Relaxed structures from a DFT study of the Ti vacancy at the prismatic ⟨a⟩ edge dislocation in Ti (P63/mmc)

They can include metastable forms and reference structures, such as a clean host or a free molecule. Learned potentials proposed many of the starting structures, and made any amorphous part.

The defect in the dipole's cell (Ti647), relaxed in PBEsol with the first 416 atoms held:
647
Lattice="39.0903 0 0 1.3669 30.2865 0 0 0 9.1859" pbc="T T T"
Ti 23.411 1.481 0.001
Ti 35.373 1.464 0.001
Ti 38.375 1.549 0.001
Ti 20.424 1.571 0.001
Ti 2.349 1.72 0.001
Ti 17.387 1.731 0.001
Ti 5.351 1.794 0.001
Ti 8.366 1.8 0.001
Ti 11.387 1.804 0.001
Ti 14.396 1.802 0.001
Ti 24.913 3.932 0.001
Ti 27.893 3.876 0.001
Ti 30.874 3.868 0.001
Ti 33.861 3.909 0.001
Ti 21.937 4.013 0.001
Ti 36.849 3.979 0.001
Ti 0.764 4.079 0.001
Ti 18.945 4.115 0.001
Ti 3.854 4.269 0.001
Ti 6.862 4.295 0.001
Ti 9.87 4.295 0.001
Ti 12.877 4.305 0.001
Ti 15.878 4.289 0.001
Ti 26.432 6.398 0.001
Ti 29.382 6.362 0.001
Ti 32.337 6.375 0.001
Ti 35.302 6.436 0.001
Ti 23.477 6.478 0.001
Ti 38.282 6.525 0.001
Ti 2.228 6.642 0.002
Ti 20.506 6.574 0.001
Ti 17.483 6.685 0.001
Ti 5.391 6.898 0.001
Ti 8.375 6.884 0.002
Ti 11.351 6.891 0.001
Ti 14.333 6.92 0.001
Ti 27.943 8.894 0.002
Ti 30.827 8.877 0.002
Ti 33.71 8.913 0.002
Ti 25.071 8.961 0.001
Ti 36.578 9 0.001
Ti 22.211 9.059 0.001
Ti 39.423 9.109 0.001
Ti 19.377 9.171 0.001
Ti 3.113 9.296 0.001
Ti 16.602 9.344 0.001
Ti 5.839 9.607 0.001
Ti 8.523 9.632 0
Ti 11.192 9.638 0.001
Ti 13.875 9.627 0
Ti 37.869 11.627 0.001
Ti 20.923 11.703 0.001
Ti 1.561 11.802 0.001
Ti 18.141 11.864 0.001
Ti 4.327 12.024 0.001
Ti 15.372 12.058 0
Ti 7.117 12.158 0
Ti 9.85 12.176 0
Ti 12.583 12.172 0
Ti 19.621 14.385 0.001
Ti 2.85 14.49 0
Ti 16.836 14.532 0
Ti 5.649 14.619 0
Ti 14.035 14.642 0
Ti 8.451 14.713 0
Ti 11.234 14.721 0
Ti 18.288 17.035 0.001
Ti 4.19 17.102 0
Ti 15.478 17.134 0
Ti 7.008 17.199 0
Ti 12.66 17.216 0
Ti 9.834 17.254 0
Ti 16.933 19.626 0.001
Ti 5.546 19.679 0
Ti 8.393 19.742 0
Ti 14.098 19.705 0
Ti 11.25 19.751 0
Ti 4.048 22.139 0
Ti 18.423 22.095 0.001
Ti 6.919 22.209 0
Ti 9.806 22.24 0
Ti 12.693 22.23 0
Ti 15.567 22.177 0
Ti 17.145 24.63 0.001
Ti 5.343 24.656 0.001
Ti 8.299 24.703 0.001
Ti 11.252 24.716 0.001
Ti 14.201 24.69 0
Ti 3.774 27.076 0.001
Ti 6.763 27.138 0.001
Ti 15.732 27.129 0.001
Ti 18.709 27.059 0.001
Ti 9.754 27.17 0.001
Ti 12.748 27.167 0.001
Ti 38.268 29.313 0.001
Ti 2.236 29.48 0.001
Ti 20.234 29.476 0.001
Ti 5.241 29.573 0.001
Ti 8.236 29.614 0.001
Ti 11.249 29.623 0.001
Ti 14.257 29.614 0.001
Ti 17.243 29.571 0.001
Ti 21.884 0.766 2.297
Ti 36.899 0.769 2.298
Ti 0.867 0.935 2.298
Ti 18.854 0.921 2.297
Ti 3.864 1.004 2.298
Ti 6.856 1.041 2.298
Ti 9.875 1.048 2.298
Ti 12.889 1.037 2.298
Ti 15.872 0.995 2.297
Ti 26.385 3.129 2.298
Ti 29.379 3.104 2.298
Ti 32.376 3.125 2.298
Ti 23.403 3.187 2.298
Ti 35.368 3.178 2.298
Ti 20.412 3.292 2.297
Ti 38.373 3.281 2.298
Ti 2.346 3.454 2.298
Ti 5.339 3.489 2.298
Ti 8.357 3.471 2.298
Ti 11.383 3.473 2.298
Ti 14.395 3.491 2.297
Ti 17.376 3.454 2.297
Ti 24.949 5.619 2.298
Ti 27.9 5.572 2.298
Ti 30.854 5.567 2.298
Ti 33.814 5.604 2.298
Ti 22 5.694 2.297
Ti 36.776 5.669 2.298
Ti 0.678 5.772 2.298
Ti 19.022 5.796 2.297
Ti 3.771 5.925 2.298
Ti 6.843 5.861 2.298
Ti 9.865 5.852 2.298
Ti 12.887 5.869 2.298
Ti 15.95 5.94 2.297
Ti 29.377 8.042 2.298
Ti 23.627 8.146 2.298
Ti 26.494 8.072 2.298
Ti 32.266 8.056 2.298
Ti 35.148 8.111 2.298
Ti 20.787 8.239 2.297
Ti 38.002 8.199 2.298
Ti 1.756 8.311 2.298
Ti 7.156 8.42 2.299
Ti 9.861 8.409 2.297
Ti 12.566 8.43 2.298
Ti 17.958 8.35 2.297
Ti 4.507 8.522 2.297
Ti 15.214 8.545 2.297
Ti 22.278 10.708 2.297
Ti 36.501 10.655 2.298
Ti 19.467 10.822 2.297
Ti 39.325 10.765 2.298
Ti 3.027 10.933 2.298
Ti 8.491 11.031 2.296
Ti 11.216 11.036 2.297
Ti 16.682 10.976 2.297
Ti 5.783 11.106 2.297
Ti 13.925 11.126 2.296
Ti 20.94 13.322 2.297
Ti 1.539 13.408 2.297
Ti 18.159 13.468 2.297
Ti 4.312 13.583 2.297
Ti 15.382 13.616 2.296
Ti 7.101 13.678 2.296
Ti 9.845 13.676 2.296
Ti 12.59 13.691 2.296
Ti 19.62 15.993 2.297
Ti 2.842 16.089 2.297
Ti 16.836 16.133 2.297
Ti 5.642 16.208 2.297
Ti 14.029 16.231 2.296
Ti 8.444 16.283 2.297
Ti 11.225 16.29 2.296
Ti 4.16 18.729 2.297
Ti 18.306 18.656 2.297
Ti 6.988 18.82 2.297
Ti 12.653 18.835 2.297
Ti 15.484 18.76 2.297
Ti 9.82 18.866 2.297
Ti 5.482 21.335 2.297
Ti 16.987 21.277 2.297
Ti 8.358 21.395 2.297
Ti 11.242 21.402 2.297
Ti 14.12 21.357 2.297
Ti 3.851 23.811 2.297
Ti 15.668 23.847 2.297
Ti 18.626 23.76 2.297
Ti 6.816 23.886 2.297
Ti 9.772 23.919 2.297
Ti 12.721 23.905 2.297
Ti 20.179 26.227 2.297
Ti 2.291 26.268 2.297
Ti 5.279 26.346 2.297
Ti 17.201 26.312 2.297
Ti 8.265 26.399 2.297
Ti 11.247 26.414 2.297
Ti 14.226 26.38 2.297
Ti 21.695 28.668 2.297
Ti 39.85 28.698 2.297
Ti 3.764 28.789 2.297
Ti 6.75 28.849 2.297
Ti 15.731 28.833 2.297
Ti 18.706 28.764 2.297
Ti 9.744 28.885 2.297
Ti 12.745 28.879 2.297
Ti 23.411 1.481 4.594
Ti 35.373 1.464 4.594
Ti 38.375 1.549 4.594
Ti 20.424 1.571 4.594
Ti 2.349 1.72 4.594
Ti 17.387 1.73 4.594
Ti 5.351 1.794 4.594
Ti 8.366 1.8 4.594
Ti 11.387 1.803 4.594
Ti 14.396 1.802 4.594
Ti 24.913 3.932 4.594
Ti 27.893 3.875 4.594
Ti 30.874 3.868 4.594
Ti 33.861 3.909 4.594
Ti 21.937 4.013 4.594
Ti 36.849 3.979 4.594
Ti 0.764 4.079 4.594
Ti 18.945 4.115 4.594
Ti 3.854 4.269 4.594
Ti 6.862 4.295 4.594
Ti 9.87 4.295 4.594
Ti 12.877 4.305 4.594
Ti 15.878 4.289 4.594
Ti 26.432 6.398 4.594
Ti 29.382 6.362 4.594
Ti 32.337 6.375 4.594
Ti 35.302 6.436 4.594
Ti 23.477 6.478 4.594
Ti 38.282 6.525 4.594
Ti 2.228 6.642 4.595
Ti 20.506 6.574 4.594
Ti 17.483 6.685 4.594
Ti 5.39 6.898 4.594
Ti 8.375 6.884 4.595
Ti 11.351 6.89 4.594
Ti 14.332 6.92 4.594
Ti 27.943 8.894 4.594
Ti 30.827 8.877 4.595
Ti 33.71 8.913 4.595
Ti 25.071 8.961 4.594
Ti 36.578 9 4.594
Ti 22.211 9.059 4.594
Ti 39.423 9.109 4.594
Ti 19.377 9.171 4.594
Ti 3.113 9.296 4.594
Ti 16.602 9.344 4.594
Ti 5.839 9.607 4.594
Ti 8.523 9.632 4.593
Ti 11.192 9.638 4.594
Ti 13.875 9.628 4.593
Ti 37.869 11.626 4.594
Ti 20.923 11.703 4.594
Ti 1.561 11.802 4.594
Ti 18.142 11.864 4.594
Ti 4.327 12.024 4.593
Ti 15.372 12.058 4.593
Ti 7.117 12.158 4.593
Ti 9.85 12.176 4.593
Ti 12.583 12.172 4.593
Ti 19.621 14.385 4.594
Ti 2.85 14.49 4.593
Ti 16.836 14.532 4.593
Ti 5.649 14.619 4.593
Ti 14.035 14.642 4.593
Ti 8.451 14.714 4.593
Ti 11.234 14.721 4.593
Ti 18.288 17.035 4.594
Ti 4.19 17.102 4.593
Ti 15.478 17.134 4.593
Ti 7.008 17.199 4.593
Ti 12.66 17.216 4.593
Ti 9.834 17.254 4.593
Ti 16.933 19.626 4.593
Ti 5.546 19.679 4.593
Ti 8.393 19.742 4.593
Ti 14.098 19.705 4.593
Ti 11.25 19.751 4.593
Ti 4.048 22.139 4.593
Ti 18.423 22.095 4.593
Ti 6.919 22.209 4.593
Ti 9.806 22.24 4.593
Ti 12.693 22.23 4.593
Ti 15.567 22.177 4.593
Ti 17.145 24.63 4.593
Ti 5.343 24.656 4.594
Ti 8.299 24.703 4.593
Ti 11.252 24.716 4.593
Ti 14.201 24.69 4.593
Ti 3.774 27.076 4.594
Ti 6.763 27.138 4.594
Ti 15.732 27.129 4.594
Ti 18.709 27.059 4.594
Ti 9.754 27.17 4.594
Ti 12.748 27.167 4.594
Ti 38.268 29.313 4.594
Ti 2.236 29.48 4.594
Ti 20.234 29.476 4.594
Ti 5.241 29.573 4.594
Ti 8.236 29.614 4.594
Ti 11.249 29.623 4.594
Ti 14.257 29.615 4.594
Ti 17.243 29.571 4.594
Ti 21.884 0.766 6.89
Ti 36.899 0.769 6.89
Ti 0.867 0.935 6.891
Ti 18.854 0.92 6.89
Ti 3.864 1.004 6.89
Ti 6.856 1.041 6.891
Ti 9.875 1.048 6.891
Ti 12.889 1.037 6.89
Ti 15.872 0.995 6.89
Ti 26.385 3.129 6.891
Ti 29.379 3.104 6.891
Ti 32.376 3.125 6.891
Ti 23.403 3.187 6.89
Ti 35.368 3.178 6.891
Ti 20.412 3.292 6.89
Ti 38.373 3.281 6.891
Ti 2.346 3.454 6.891
Ti 5.339 3.489 6.891
Ti 8.357 3.471 6.891
Ti 11.383 3.473 6.891
Ti 14.395 3.491 6.89
Ti 17.376 3.454 6.89
Ti 24.949 5.619 6.891
Ti 27.901 5.572 6.891
Ti 30.854 5.567 6.891
Ti 33.814 5.604 6.891
Ti 22 5.694 6.89
Ti 36.776 5.669 6.891
Ti 0.678 5.773 6.891
Ti 19.022 5.796 6.89
Ti 3.771 5.925 6.891
Ti 6.843 5.861 6.89
Ti 9.865 5.852 6.891
Ti 12.887 5.869 6.891
Ti 15.95 5.94 6.89
Ti 29.377 8.042 6.891
Ti 23.627 8.146 6.891
Ti 26.494 8.072 6.891
Ti 32.266 8.056 6.891
Ti 35.148 8.111 6.891
Ti 20.787 8.239 6.89
Ti 38.002 8.199 6.891
Ti 1.756 8.311 6.891
Ti 7.156 8.42 6.893
Ti 9.861 8.409 6.89
Ti 12.566 8.43 6.89
Ti 17.958 8.35 6.89
Ti 4.507 8.522 6.89
Ti 15.214 8.545 6.89
Ti 22.278 10.708 6.89
Ti 36.501 10.655 6.891
Ti 19.467 10.822 6.89
Ti 39.325 10.765 6.891
Ti 3.027 10.933 6.891
Ti 8.491 11.031 6.889
Ti 11.216 11.037 6.89
Ti 16.682 10.977 6.89
Ti 5.783 11.106 6.89
Ti 13.925 11.126 6.889
Ti 20.94 13.322 6.89
Ti 1.539 13.408 6.89
Ti 18.159 13.468 6.89
Ti 4.312 13.583 6.89
Ti 15.382 13.616 6.889
Ti 7.101 13.678 6.889
Ti 9.845 13.676 6.89
Ti 12.59 13.691 6.889
Ti 19.62 15.993 6.89
Ti 2.842 16.089 6.89
Ti 16.835 16.133 6.89
Ti 5.642 16.209 6.89
Ti 14.029 16.231 6.89
Ti 8.444 16.283 6.89
Ti 11.226 16.29 6.89
Ti 4.16 18.729 6.89
Ti 18.306 18.656 6.89
Ti 6.988 18.82 6.89
Ti 12.653 18.835 6.89
Ti 15.484 18.76 6.89
Ti 9.82 18.866 6.89
Ti 5.482 21.335 6.89
Ti 16.987 21.277 6.89
Ti 8.358 21.395 6.89
Ti 11.242 21.402 6.89
Ti 14.12 21.357 6.89
Ti 3.851 23.811 6.89
Ti 15.668 23.847 6.89
Ti 18.626 23.76 6.89
Ti 6.816 23.886 6.89
Ti 9.772 23.919 6.89
Ti 12.721 23.905 6.89
Ti 20.179 26.227 6.89
Ti 2.291 26.268 6.89
Ti 5.279 26.346 6.89
Ti 17.201 26.312 6.89
Ti 8.265 26.399 6.89
Ti 11.247 26.414 6.89
Ti 14.226 26.38 6.89
Ti 21.695 28.668 6.89
Ti 39.85 28.698 6.89
Ti 3.764 28.789 6.89
Ti 6.75 28.849 6.89
Ti 15.731 28.832 6.89
Ti 18.706 28.764 6.89
Ti 9.744 28.885 6.89
Ti 12.745 28.879 6.89
Ti 26.39 1.417 0.006
Ti 32.385 1.408 0.005
Ti 29.385 11.416 -0.001
Ti 32.226 11.426 -0.001
Ti 26.553 11.482 0.004
Ti 35.056 11.51 0.004
Ti 23.731 11.584 -0.001
Ti 27.996 14.01 -0.001
Ti 30.79 13.962 0.006
Ti 33.584 14.029 0
Ti 22.403 14.238 0.009
Ti 39.16 14.317 0.009
Ti 22.579 19.402 0.027
Ti 19.762 19.525 0.007
Ti 38.966 19.461 0.026
Ti 2.705 19.583 0.006
Ti 24.164 21.9 0.024
Ti 37.372 21.937 0.022
Ti 23.093 24.437 0.042
Ti 29.26 24.393 0.045
Ti 32.262 24.396 0.045
Ti 20.099 24.54 0.001
Ti 38.457 24.464 0.043
Ti 2.376 24.571 0
Ti 24.729 26.787 0.002
Ti 27.717 26.752 0.025
Ti 33.804 26.754 0.023
Ti 36.801 26.792 0.003
Ti 39.859 26.959 -0.001
Ti 29.238 29.214 0.004
Ti 32.273 29.212 0.006
Ti 23.263 29.32 0.006
Ti 26.662 16.649 0.057
Ti 34.895 16.677 0.059
Ti 28.11 19.185 0.058
Ti 33.43 19.201 0.058
Ti 30.769 19.382 0.228
Ti 26.913 21.693 0.281
Ti 34.617 21.713 0.279
Ti 24.874 0.677 2.298
Ti 27.884 0.656 2.298
Ti 30.883 0.657 2.298
Ti 33.897 0.679 2.298
Ti 27.947 10.544 2.298
Ti 30.804 10.53 2.298
Ti 25.104 10.613 2.297
Ti 33.661 10.567 2.298
Ti 29.37 13.021 2.298
Ti 32.213 13.032 2.298
Ti 26.551 13.108 2.297
Ti 35.032 13.138 2.298
Ti 23.749 13.206 2.297
Ti 37.834 13.253 2.297
Ti 30.783 15.517 2.298
Ti 28.008 15.569 2.297
Ti 33.557 15.589 2.298
Ti 25.181 15.705 2.297
Ti 36.386 15.745 2.297
Ti 22.405 15.867 2.297
Ti 39.154 15.941 2.297
Ti 29.398 18.006 2.298
Ti 32.152 18.017 2.297
Ti 23.953 18.334 2.297
Ti 26.686 18.349 2.297
Ti 34.863 18.383 2.298
Ti 37.595 18.392 2.297
Ti 21.118 18.505 2.297
Ti 1.339 18.586 2.297
Ti 25.46 20.748 2.297
Ti 29.036 20.731 2.297
Ti 32.503 20.745 2.297
Ti 36.081 20.791 2.297
Ti 22.702 21.085 2.297
Ti 38.839 21.148 2.297
Ti 2.583 21.243 2.297
Ti 19.879 21.178 2.297
Ti 30.763 23.234 2.298
Ti 24.751 23.524 2.297
Ti 27.747 23.496 2.297
Ti 33.785 23.513 2.297
Ti 21.584 23.641 2.297
Ti 36.789 23.564 2.297
Ti 39.973 23.694 2.297
Ti 26.218 25.961 2.297
Ti 29.313 25.993 2.297
Ti 32.208 26.001 2.297
Ti 35.308 25.979 2.298
Ti 23.165 26.146 2.297
Ti 38.38 26.183 2.297
Ti 24.747 28.517 2.297
Ti 27.722 28.477 2.297
Ti 30.753 28.463 2.297
Ti 33.791 28.483 2.297
Ti 36.777 28.533 2.297
Ti 26.913 21.693 4.314
Ti 34.617 21.712 4.315
Ti 30.77 19.383 4.367
Ti 26.662 16.649 4.538
Ti 34.895 16.677 4.536
Ti 28.11 19.186 4.535
Ti 33.43 19.2 4.538
Ti 32.262 24.397 4.549
Ti 26.39 1.417 4.589
Ti 29.386 1.378 4.604
Ti 32.385 1.408 4.59
Ti 29.385 11.416 4.596
Ti 32.226 11.426 4.597
Ti 26.553 11.482 4.591
Ti 35.056 11.51 4.591
Ti 23.731 11.584 4.595
Ti 27.996 14.01 4.596
Ti 30.79 13.962 4.59
Ti 33.583 14.028 4.596
Ti 25.202 14.117 4.597
Ti 22.403 14.238 4.586
Ti 36.373 14.155 4.597
Ti 39.159 14.317 4.585
Ti 29.425 16.55 4.606
Ti 32.132 16.561 4.606
Ti 23.874 16.756 4.602
Ti 37.678 16.814 4.603
Ti 21.088 16.907 4.609
Ti 1.376 16.987 4.609
Ti 22.579 19.402 4.567
Ti 19.763 19.525 4.588
Ti 38.966 19.461 4.567
Ti 2.705 19.583 4.588
Ti 24.164 21.9 4.57
Ti 37.373 21.937 4.572
Ti 1.153 22.038 4.618
Ti 21.305 21.995 4.619
Ti 26.18 24.288 4.638
Ti 35.35 24.303 4.639
Ti 23.092 24.437 4.553
Ti 29.26 24.393 4.55
Ti 20.099 24.54 4.594
Ti 38.457 24.464 4.551
Ti 2.376 24.571 4.594
Ti 24.729 26.786 4.593
Ti 27.717 26.752 4.571
Ti 30.758 26.793 4.641
Ti 33.803 26.755 4.572
Ti 36.802 26.791 4.591
Ti 21.697 26.943 4.595
Ti 39.859 26.959 4.595
Ti 26.248 29.249 4.604
Ti 29.238 29.214 4.591
Ti 32.274 29.212 4.59
Ti 35.27 29.244 4.604
Ti 23.263 29.32 4.588
Ti 25.353 19.278 4.696
Ti 36.186 19.318 4.695
Ti 29.422 21.886 4.834
Ti 32.106 21.891 4.837
Ti 27.854 0.649 6.891
Ti 30.911 0.649 6.891
Ti 24.878 0.686 6.891
Ti 33.896 0.688 6.891
Ti 27.946 10.545 6.891
Ti 30.804 10.529 6.891
Ti 25.106 10.613 6.89
Ti 33.663 10.567 6.891
Ti 29.374 13.027 6.891
Ti 32.21 13.037 6.891
Ti 26.548 13.091 6.89
Ti 35.035 13.121 6.891
Ti 23.737 13.213 6.89
Ti 37.846 13.258 6.89
Ti 30.783 15.528 6.89
Ti 27.97 15.587 6.891
Ti 33.596 15.607 6.89
Ti 25.217 15.715 6.89
Ti 22.414 15.829 6.89
Ti 36.349 15.753 6.89
Ti 39.144 15.901 6.89
Ti 26.719 18.102 6.89
Ti 29.449 18.074 6.888
Ti 32.1 18.082 6.893
Ti 34.834 18.128 6.89
Ti 23.866 18.362 6.89
Ti 37.682 18.423 6.89
Ti 1.331 18.64 6.89
Ti 21.125 18.56 6.89
Ti 28.07 20.504 6.89
Ti 33.471 20.522 6.89
Ti 30.768 20.554 6.89
Ti 22.79 21.03 6.89
Ti 25.592 21.081 6.89
Ti 35.948 21.122 6.889
Ti 38.754 21.094 6.89
Ti 2.6 21.237 6.89
Ti 19.862 21.17 6.89
Ti 27.779 23.325 6.891
Ti 33.751 23.343 6.89
Ti 30.763 23.479 6.89
Ti 24.527 23.59 6.89
Ti 37.018 23.631 6.889
Ti 21.612 23.684 6.89
Ti 39.944 23.736 6.89
Ti 26.222 25.998 6.89
Ti 29.19 25.966 6.89
Ti 32.329 25.971 6.891
Ti 35.305 26.018 6.89
Ti 23.169 26.116 6.89
Ti 38.376 26.156 6.89
Ti 27.74 28.445 6.89
Ti 24.716 28.519 6.89
Ti 30.755 28.506 6.89
Ti 33.769 28.454 6.891
Ti 36.802 28.531 6.89
Ti 29.423 21.886 8.946
Ti 32.106 21.889 8.944
Ti 25.353 19.278 9.085
Ti 36.186 19.318 9.085
Ti 26.18 24.288 9.143
Ti 35.352 24.303 9.142
Ti 30.759 26.792 9.14
Ti 29.386 1.378 9.178
Ti 25.202 14.118 9.184
Ti 36.373 14.155 9.184
Ti 29.425 16.552 9.174
Ti 32.133 16.559 9.176
Ti 23.874 16.756 9.179
Ti 37.677 16.814 9.178
Ti 21.088 16.907 9.172
Ti 1.376 16.987 9.171
Ti 1.153 22.039 9.162
Ti 21.305 21.994 9.161
Ti 21.697 26.943 9.185
Ti 26.248 29.248 9.176
Ti 35.27 29.244 9.177
